Relaxed structures from a DFT study of Cl substituting for Mo at the coincidence interface of tetragonal MoSi2(110) with N-terminated wurtzite AlN(000-1)

They can include metastable forms and reference structures, such as a clean host or a free molecule. Learned potentials proposed many of the starting structures, and made any amorphous part.

A slab (Al36Mo27N36Si54, net moment 6.2 μB), relaxed in r2SCAN with the first 30 atoms held:
153
Lattice="9.0347 0 0 4.4959 7.8367 0 0 0 37.78" pbc="T T F"
N 1.298 1.207 13.974
N 8.833 3.816 14.021
N 7.306 6.453 14.024
N 4.281 1.218 14.091
N 7.326 1.229 14.098
N 2.79 3.796 14.084
N 5.795 3.817 14.109
N 4.314 6.432 14.093
N 10.301 6.428 14.138
Al 2.757 0.34 14.695
Al 8.858 0.356 14.735
Al 10.304 2.911 14.682
Al 5.811 0.359 14.801
Al 4.296 2.95 14.805
Al 7.338 2.995 14.759
Al 8.756 5.531 14.757
Al 5.85 5.563 14.759
Al 11.84 5.551 14.793
Si 12.154 7.495 17.202
Mo 0.936 0.997 17.265
Si 7.702 2.291 17.278
Si 9.954 3.616 17.256
Mo 7.682 4.904 17.3
Si 5.426 6.222 17.276
Si 9.951 6.218 17.268
Si 7.698 7.517 17.259
Mo 5.437 1.001 17.413
Si 3.211 2.314 17.371
Si 5.39 3.575 17.36
Mo 3.178 4.898 17.41
N 5.815 0.337 6.5
N 10.325 2.952 6.505
N 5.798 5.563 6.502
N 4.301 2.95 6.748
N 7.311 2.95 6.75
N 11.822 5.565 6.749
N 2.804 0.339 6.754
N 8.824 0.337 6.755
N 8.813 5.565 6.752
Al 4.383 1.169 7.102
Al 7.246 1.169 7.107
Al 1.295 1.293 7.095
Al 2.726 3.784 7.099
Al 8.888 3.782 7.097
Al 5.806 3.906 7.101
Al 4.364 6.392 7.106
Al 7.234 6.392 7.099
Al 10.318 6.519 7.108
N 1.294 1.206 9.038
N 4.314 1.214 9.042
N 7.317 1.212 9.046
N 2.803 3.83 9.041
N 5.807 3.82 9.04
N 8.812 3.826 9.038
N 4.29 6.432 9.046
N 7.308 6.433 9.039
N 10.322 6.437 9.048
Al 2.809 0.339 9.621
Al 8.819 0.335 9.634
Al 4.303 2.952 9.643
Al 7.31 2.951 9.641
Al 10.327 2.956 9.615
Al 5.799 5.561 9.637
Al 8.817 5.567 9.637
Al 5.815 0.338 9.658
Al 11.822 5.565 9.658
N 2.812 0.34 11.526
N 8.813 0.332 11.546
N 10.33 2.957 11.522
N 8.819 5.568 11.546
N 5.814 0.336 11.581
N 4.303 2.951 11.559
N 7.306 2.951 11.557
N 5.797 5.557 11.553
N 11.819 5.565 11.582
Al 1.296 1.209 12.088
Al 8.822 3.825 12.129
Al 7.309 6.438 12.132
Al 4.303 1.213 12.171
Al 7.32 1.215 12.183
Al 2.796 3.818 12.166
Al 5.803 3.821 12.177
Al 4.298 6.434 12.18
Al 10.311 6.432 12.21
Si 4.324 0.341 19.538
Si 8.853 0.349 19.479
Si 2.036 1.634 19.534
Si 6.562 1.638 19.538
Mo 8.826 2.95 19.545
Si 6.574 4.262 19.535
Si 11.088 4.261 19.536
Si 4.292 5.557 19.536
Si 8.802 5.553 19.5
Mo 6.556 6.869 19.544
Mo 4.304 2.948 19.616
Mo 11.078 6.871 19.569
Mo 0.925 0.99 21.816
Mo 5.444 0.991 21.83
Si 3.188 2.302 21.82
Si 7.712 2.302 21.795
Si 5.428 3.598 21.822
Si 9.941 3.597 21.798
Mo 3.174 4.91 21.829
Mo 7.692 4.91 21.816
Si 5.439 6.224 21.793
Si 9.959 6.223 21.791
Si 7.672 7.513 21.798
Si 12.193 7.517 21.791
Si 4.325 0.347 24.064
Si 8.848 0.348 24.07
Si 2.047 1.641 24.075
Si 6.559 1.639 24.067
Mo 4.307 2.949 24.096
Mo 8.825 2.952 24.074
Si 6.572 4.26 24.073
Si 11.094 4.26 24.068
Si 4.291 5.555 24.063
Si 8.805 5.554 24.053
Mo 6.558 6.867 24.074
Mo 11.073 6.868 24.075
Mo 0.935 0.997 26.334
Mo 5.442 0.997 26.349
Si 7.715 2.303 26.319
Si 9.941 3.583 26.318
Mo 3.176 4.902 26.349
Mo 7.688 4.902 26.34
Si 5.441 6.225 26.316
Si 9.95 6.215 26.297
Si 7.669 7.522 26.313
Si 12.194 7.515 26.328
Si 3.195 2.308 26.402
Si 5.416 3.592 26.395
Si 4.241 0.349 28.55
Si 6.635 1.58 28.528
Si 11.025 4.228 28.535
Si 4.276 5.65 28.531
Mo 6.556 6.899 28.526
Mo 11.046 6.877 28.52
Si 8.841 0.361 28.578
Mo 8.845 2.942 28.566
Si 6.606 4.275 28.595
Si 8.853 5.607 28.562
Mo 4.355 2.99 28.679
Si 2.062 1.642 28.798
Si 5.417 0.705 30.557
Mo 6.864 2.798 30.64
Si 3.079 4.431 30.625
Mo 5.511 5.25 30.637
Si 12.493 7.003 30.616
Mo 0.763 0.781 30.791
Si 8.111 5.06 30.801
Si 7.382 7.382 30.927
Si 9.719 3.276 30.983
